Relaxed structures from a DFT study of interstitial H near the interface of amorphous Al2O3 on amorphous In3GaZn2O8

They can include metastable forms and reference structures, such as a clean host or a free molecule. Learned potentials proposed many of the starting structures, and made any amorphous part.

A periodic cell (Al104Ga20HIn60O316Zn40, charge -1), relaxed in HSE06:
541
Lattice="11 11 0 -11 11 0 0 0 26.1985" pbc="T T T"
O 0.361 10.131 0.193
O 0.337 21.097 0.197
O 7.54 9.379 0.269
O -3.46 9.522 0.254
O -1.069 15.797 0.33
In -2.772 3.509 0.368
O -1.167 4.804 0.393
In -2.765 14.638 0.495
O 5.549 7.103 0.627
O -5.446 7.286 0.636
In 2.677 14.744 0.596
In 2.685 3.736 0.65
Zn -4.097 11.3 0.744
Zn -7.386 11.376 0.739
Zn 3.57 11.364 0.747
Zn 6.938 11.152 0.779
Ga -5.234 16.167 0.897
Ga -5.196 5.421 1.029
In -1.607 9.11 1.048
O 6.047 14.126 1.047
In 3.471 7.445 1.05
O 1.318 7.769 1.113
O -5.188 14.094 1.053
In 3.481 18.493 1.093
In -1.589 20.052 1.071
O 1.343 18.775 1.151
In 0.241 5.979 1.388
O 3.963 16.234 1.416
In 0.256 16.98 1.377
O 3.959 5.208 1.491
Zn 0.022 2.502 1.588
Zn 0.048 13.541 1.579
O -1.857 2.279 1.736
O -7.708 9.705 1.735
O 3.282 9.732 1.711
O -1.808 13.279 1.751
O -3.638 16.063 1.817
Zn 1.358 9.731 1.92
Zn -9.647 9.768 1.921
O -7.707 13.025 1.938
O 3.347 13.055 1.909
O 1.082 3.988 2.301
O -1.447 7.365 2.279
O 1.126 15.022 2.296
O -1.399 18.36 2.321
O -5.124 11.131 2.44
O 5.901 11.092 2.439
O -2.096 10.44 2.604
O 8.873 10.425 2.597
O -10.154 11.817 2.567
O 0.894 11.844 2.56
O -4.344 5.679 2.698
In 5.428 13.114 2.711
In -5.636 13.143 2.775
Zn -2.471 5.845 2.979
O 3.784 7.409 3.093
Zn -2.522 16.886 3.053
O -6.988 7.271 3.161
Ga -0.625 11.129 3.444
Zn 4.093 16.092 3.382
Zn 4.267 5.287 3.491
H 5.917 6.036 3.481
In -6.696 9.501 3.547
Ga 10.336 11.09 3.474
Ga -8.669 12.548 3.47
Ga 2.379 12.573 3.465
Zn -2.111 2.689 3.566
O 0.608 6.507 3.612
O 0.273 9.446 3.619
In 4.241 9.478 3.555
Zn -2.109 13.717 3.566
O 0.674 17.52 3.639
O 0.273 20.444 3.631
O -1.516 4.477 4.001
Ga -0.745 7.76 4.044
O 7.182 12.935 3.962
O -3.822 12.961 3.963
In -3.72 10.717 4.145
O 4.801 14.477 4.118
O -1.497 15.485 4.09
Ga -0.7 18.748 4.07
O -4.853 8.952 4.224
In 7.26 10.707 4.189
O -6.196 14.527 4.209
In 0.718 4.455 4.313
Zn 2.321 7.131 4.319
O -7.505 11.35 4.304
O 3.514 11.356 4.307
In 0.703 15.456 4.316
Zn 2.421 18.106 4.31
O 6.052 9.026 4.399
In -4.659 6.909 4.532
O -0.965 1.443 4.631
O -0.956 12.444 4.634
O -2.457 7.125 4.835
O 2.738 16.261 4.849
O -2.431 18.139 4.841
O 1.792 2.593 4.895
O 2.747 5.303 4.864
In 6.403 7.027 4.88
O 1.794 13.595 4.895
O -8.025 8.722 5.229
O 2.934 8.708 5.298
Zn 1.171 9.493 5.402
Zn 1.216 20.498 5.381
O -4.127 5.016 5.649
O -2.217 10.149 5.621
O 8.799 10.156 5.64
In -4.667 13.882 5.635
In 6.304 13.894 5.598
O -4.062 16.002 5.829
O -0.192 8.096 5.865
O -0.152 19.098 5.885
Zn -6.672 11.513 6.043
O -4.662 11.491 5.992
Zn 4.351 11.536 6.044
O 6.374 11.556 6.041
In -2.022 4.928 6.057
In 3.151 3.877 6.224
In -1.962 15.844 6.153
O 0.123 4.874 6.271
O -5.843 6.93 6.262
In 3.071 14.912 6.296
O 0.207 15.843 6.326
Zn 1.161 1.605 6.521
O 5.194 6.966 6.537
In -1.806 11.996 6.509
In 9.154 12.038 6.502
Zn 1.16 12.597 6.508
O -6.465 13.39 6.633
O 4.512 13.437 6.606
O -2.886 2.961 6.742
In -2.162 8.37 6.766
O -2.869 13.888 6.777
O -9.858 10.665 6.871
O 1.08 10.664 6.888
In -2.06 19.414 6.869
Zn 0.367 6.595 7.045
In -7.094 8.267 7.119
Zn 0.404 17.585 7.053
In 3.842 8.31 7.184
Zn -5.135 5.467 7.294
Zn -5.115 16.403 7.428
O -0.41 2.081 7.469
O -0.402 13.092 7.466
O -1.691 6.41 7.589
O -6.684 10.292 7.612
O 4.319 10.339 7.631
O -1.647 17.39 7.619
O 2.132 2.823 7.753
O 2.136 13.776 7.787
O 1.745 7.777 7.894
O -3.837 8.716 7.941
O 1.805 18.766 7.855
O 7.211 8.746 7.978
In -4.551 10.747 7.988
In 6.456 10.761 8.013
O 4.159 15.725 8.088
O 4.181 4.669 8.152
Ga 0.946 20.467 8.219
Ga 0.901 9.484 8.257
O -2.626 11.535 8.414
O 8.378 11.57 8.428
In -6.993 13.51 8.717
In 4.027 13.526 8.709
O -0.835 9.147 8.837
In 7.781 13.783 8.845
O -0.801 20.097 8.758
O -4.182 4.827 8.902
O -5.043 12.684 8.948
O 5.967 12.722 8.946
In -3.209 13.733 8.881
O -4.151 15.752 9.018
In 0.371 2.994 9.113
In 0.376 13.981 9.125
Zn -2.37 5.598 9.231
O -6.623 8.012 9.213
O 4.333 8.084 9.284
Zn -2.351 16.572 9.263
O -1.568 3.845 9.706
O -1.547 14.818 9.718
Zn 2.268 7.529 9.844
In -4.447 8.126 9.842
O -9.167 9.625 9.835
O 1.834 9.665 9.847
Zn 2.256 18.51 9.815
In 6.541 8.144 9.859
In -7.024 10.081 9.861
In 3.977 10.133 9.894
O -7.722 12.03 9.982
O 3.299 12.086 10.034
In 4.791 16.228 10.043
In 4.806 5.165 10.118
O -4.911 10.146 10.166
O 6.101 10.176 10.174
In -1.731 11.054 10.204
In 9.238 11.11 10.241
O -0.112 1.281 10.312
O -0.115 12.274 10.323
Ga -0.865 19.052 10.33
O 1.792 3.753 10.406
O -2.508 7.185 10.404
Ga -0.863 8.052 10.371
O 1.804 14.762 10.396
O -2.51 18.19 10.393
O 0.505 17.905 10.623
O 0.519 6.92 10.655
Zn -9.468 11.417 10.664
Zn 1.537 11.434 10.697
O 4.609 14.284 10.716
O -6.406 14.218 10.752
Zn -5.046 12.617 10.944
O -3.026 12.654 10.902
O 7.957 12.703 10.907
Zn 5.949 12.694 10.953
O 3.194 6.31 11.07
O -5.017 6.522 11.127
O 5.985 6.525 11.135
O 3.184 17.326 11.054
O -1.177 20.513 11.51
O -1.179 9.504 11.552
Ga -8.048 13.794 11.588
Ga 2.975 13.803 11.57
In 1.399 16.324 11.845
In -1.815 3.004 11.895
In 1.402 5.33 11.858
In -1.797 13.961 11.893
O -7.287 9.53 12.023
O 3.705 9.555 12.04
Zn -3.159 17.407 12.142
Zn -3.176 6.43 12.159
In -6.542 7.479 12.302
In 4.458 7.503 12.291
O -8.92 12.325 12.313
O 2.09 12.348 12.327
O -0.176 4.008 12.431
O -0.164 14.985 12.428
O -3.093 4.561 12.61
O -3.077 15.539 12.594
O 6.198 8.564 12.725
O -5.655 12.199 12.708
O 5.334 12.238 12.707
O -4.8 8.526 12.754
Zn -5.496 10.316 12.836
Zn 5.496 10.351 12.83
O 2.897 15.134 12.844
O 2.88 4.124 12.857
O -0.997 1.411 13.299
Ga -1.102 8.968 13.334
O -0.98 12.408 13.319
Ga -1.102 19.97 13.302
O -2.33 7.585 13.522
O -2.336 18.595 13.491
Ga 0.821 1.443 13.606
Ga 0.838 12.45 13.624
In 2.443 9.446 13.683
In -8.551 9.454 13.671
O 0.604 19.397 13.732
O 0.602 8.391 13.761
O 0.862 5.686 14.002
O 3.391 7.525 14.013
O 0.86 16.688 13.981
O 3.384 18.528 14.018
Al -0.061 4.232 14.158
Ga -5.104 13.034 14.222
Ga 5.888 13.051 14.233
O -5.335 14.876 14.244
Al -0.049 15.225 14.153
Al -3.497 4.227 14.296
O 5.662 14.891 14.267
Al -3.492 15.213 14.279
Zn 3.828 4.462 14.398
Zn 3.821 15.467 14.4
O -3.298 13.414 14.455
O 7.697 13.425 14.46
In -3.898 8.499 14.624
In 7.1 8.512 14.597
O -9.662 10.966 14.58
O 1.342 10.963 14.586
O 0.92 2.892 14.73
O -4.656 10.45 14.707
O 6.346 10.467 14.695
O 0.941 13.899 14.743
O -1.594 9.939 14.846
O 9.41 9.943 14.819
Al 0.729 18.096 14.939
O -1.586 4.516 15.002
Al 0.722 7.089 14.964
O -1.577 15.506 14.993
In -1.865 12.088 15.225
In 9.125 12.089 15.214
O -3.741 16.699 15.344
O -3.747 5.704 15.37
O -7.966 9.378 15.735
O 3.037 9.368 15.741
O -0.82 18.264 15.838
O 4.03 5.761 15.922
O -0.82 7.259 15.871
Al -7.39 7.625 15.869
Al 3.614 7.617 15.864
O 5.6 7.673 15.944
O -5.757 12.57 15.941
O 5.24 12.573 15.95
O 4.024 16.766 15.927
Al -2.044 16.966 15.928
Al -2.051 5.967 15.954
O -5.404 7.671 15.964
O 1.897 6.863 16.223
O 1.891 17.871 16.211
O 2.996 3.525 16.285
Al -1.256 8.966 16.326
Al -9.198 10.532 16.29
Al 1.808 10.526 16.294
Al -4.857 11.064 16.323
Al 6.142 11.066 16.317
O 2.999 14.528 16.299
Al -1.252 19.969 16.3
Al -5.257 5.847 16.413
Al 5.753 5.849 16.393
Al 1.194 2.652 16.492
Al 1.214 13.654 16.511
O -2.945 8.473 16.637
O 8.057 8.483 16.608
O -0.641 2.085 16.67
Al 2.348 5.182 16.724
O -0.622 13.083 16.675
Al 2.345 16.192 16.719
O -3.172 11.411 16.799
O 7.824 11.413 16.798
O 2.029 12.15 16.9
O -8.991 12.158 16.902
O 0.259 20.73 16.948
O 0.626 4.315 17.031
O 0.265 9.726 16.953
Al -6.471 13.87 16.963
Al 4.523 13.867 16.98
O 0.63 15.328 17.02
O -5.27 15.178 17.218
O 5.72 15.177 17.241
Al -1.235 3.585 17.424
O -5.528 9.842 17.401
O 5.476 9.838 17.39
Al -1.217 14.597 17.403
O -2.129 5.16 17.525
Al -4.491 8.269 17.503
Al 6.52 8.269 17.483
O -2.117 16.169 17.503
O -2.956 13.898 17.822
O 8.028 13.894 17.848
O 3.821 7.741 17.863
O -7.185 7.757 17.864
O -4.385 17.408 17.948
O -4.399 6.403 17.977
Al -3.749 4.466 18.127
Al -3.733 15.467 18.096
O -8.443 10.276 18.212
O 2.567 10.261 18.213
Al -6.95 9.412 18.342
Al 4.058 9.398 18.331
Al -3.092 12.249 18.352
Al 7.901 12.239 18.359
O 2.51 5.302 18.477
O -6.822 13.043 18.452
O 4.176 13.032 18.469
O 2.517 16.315 18.47
Al 0.815 9.641 18.693
Al 2.506 12.145 18.734
Al -8.49 12.159 18.731
Al 0.809 20.648 18.694
O 1.417 13.612 18.818
O 1.405 2.602 18.852
Al 2.672 6.969 18.96
Al 2.679 17.977 18.966
Al 1.071 4.388 19.141
O -4.551 11.626 19.14
Al 1.088 15.396 19.137
O -0.821 3.517 19.209
O 1.298 8.015 19.16
O -4.217 8.546 19.247
O 6.796 8.545 19.229
O 6.444 11.619 19.152
O -0.809 14.526 19.189
O 1.307 19.027 19.168
O -0.861 9.128 19.3
O -0.864 20.121 19.295
O -0.002 5.781 19.439
O -1.674 11.923 19.364
O 9.314 11.912 19.375
O 0.014 16.787 19.434
Al -0.132 1.882 19.587
O -10.238 11.238 19.59
O 0.785 11.254 19.553
Al -0.123 12.895 19.563
Al -3.819 6.822 19.708
Al -3.809 17.817 19.683
O -3.507 15.767 19.846
O -3.52 4.762 19.883
Al -0.363 7.463 19.925
Al -0.356 18.465 19.924
Al -1.593 5.072 19.98
O -2.107 6.838 20.045
Al -5.949 12.559 19.958
Al 5.042 12.551 19.975
Al -1.581 16.073 19.965
O -2.1 17.836 20.038
O -6.514 9.378 20.125
O 4.495 9.364 20.114
Al -4.658 10.009 20.28
Al 6.346 9.995 20.27
Al -1.538 10.402 20.273
Al 9.465 10.387 20.278
O -7.677 11.904 20.39
O 3.314 11.887 20.411
O 3.386 6.793 20.557
O 3.413 17.796 20.552
O 5.886 6.393 20.827
O -5.096 6.404 20.884
O -5.104 13.841 20.938
O 1.727 4.367 20.98
O 7.94 10.225 21.043
O -3.06 10.257 21.038
O 5.875 13.838 20.976
O 1.779 15.364 20.96
O 0.388 1.944 21.323
Al -6.196 7.798 21.281
Al 4.797 7.773 21.268
O 0.438 12.961 21.29
Al -4.898 15.637 21.283
Al 6.095 15.647 21.341
O -5.477 11.372 21.351
O 5.524 11.355 21.358
O 2.033 9.839 21.524
O -8.962 9.852 21.549
Al -7.25 10.51 21.472
Al 3.754 10.468 21.474
Al -10.081 11.23 21.508
Al 0.952 11.245 21.463
O 0.135 7.439 21.626
O -1.155 15.647 21.626
O 0.145 18.444 21.624
O -1.196 4.655 21.654
Al 2.896 5.522 21.669
O -0.604 10.483 21.733
Al 2.922 16.531 21.672
O 10.373 10.437 21.762
O -4.841 8.81 21.921
O 6.151 8.781 21.918
Al 1.237 3.167 22.204
O 4.327 4.584 22.175
Al 1.293 14.166 22.19
O 4.346 15.601 22.218
Al 6.48 12.632 22.291
Al -4.505 12.652 22.288
Al 1.661 8.188 22.386
Al 1.675 19.188 22.392
Al 0.088 5.781 22.584
O -7.384 8.302 22.573
O 3.61 8.322 22.553
Al -3.476 9.623 22.632
Al 7.522 9.573 22.626
O 8.138 13.237 22.616
O -2.859 13.267 22.64
Al 0.114 16.773 22.558
O 1.878 6.359 22.838
O -3.825 15.859 22.75
O 1.889 17.362 22.824
Al -2.24 4.022 22.928
O -3.857 4.842 22.855
Al -2.205 15.054 22.917
O -8.316 13.461 22.999
O 2.74 13.467 23.022
O 3.936 10.92 23.284
O -7.091 10.956 23.273
O -2.032 8.998 23.437
Al -0.557 10.094 23.435
O -10.018 11.452 23.443
O 1.005 11.461 23.409
O 0.602 15.135 23.437
O 0.54 4.129 23.463
O 6.951 11.045 23.514
O -4.06 11.086 23.509
Al -6.895 14.397 23.474
Al 4.157 14.405 23.511
O -2.073 19.909 23.471
Al -0.595 21.008 23.453
O -5.467 13.358 23.625
O 5.578 13.35 23.67
O -1.2 5.99 23.785
O 0.721 8.865 23.843
O -1.185 16.943 23.755
Al -8.395 11.919 23.887
Al 2.628 11.902 23.86
O 0.719 19.837 23.855
O 4.985 6.438 24.033
O -6.005 6.442 24.124
Al -4.425 5.826 24.247
Al -6.893 7.905 24.203
Al 4.099 7.888 24.175
Al 8.579 12.571 24.236
Al -4.482 16.718 24.164
Al 5.372 10.734 24.31
Al -5.646 10.822 24.292
Al -2.39 12.664 24.285
Al -1.777 7.486 24.376
Al -1.794 18.392 24.414
O -1.746 3.311 24.512
O -1.685 14.348 24.491
O 9.798 11.328 24.566
O -1.167 11.4 24.573
O -3.482 7.248 24.774
O 5.364 9.043 24.795
O -5.672 9.126 24.776
O -3.479 18.047 24.84
Al -0.085 4.07 25.184
O -7.01 14.372 25.239
Al -0.045 15.094 25.151
O 2.793 8.074 25.323
O 4.101 14.361 25.29
O 2.795 19.084 25.345
Al 0.481 0.677 25.365
Al 0.508 11.713 25.376
O -4.498 15.481 25.417
O 2.329 11.709 25.537
Al -5.307 13.596 25.511
Al 0.988 8.469 25.601
O -8.697 11.698 25.567
O 7.451 12.73 25.612
Al 5.672 13.424 25.567
Al 0.998 19.443 25.612
O -4.25 4.839 25.702
O -3.527 12.839 25.656
O -0.78 7.877 25.761
Al 6.508 8.138 25.812
Al -4.493 8.297 25.791
O 5.174 11.664 25.812
O -5.826 11.752 25.784
O -0.761 18.815 25.771
O 0.347 2.385 25.865
O 0.446 13.428 25.866
O 1.364 16.048 25.924
O 1.304 5.002 25.969
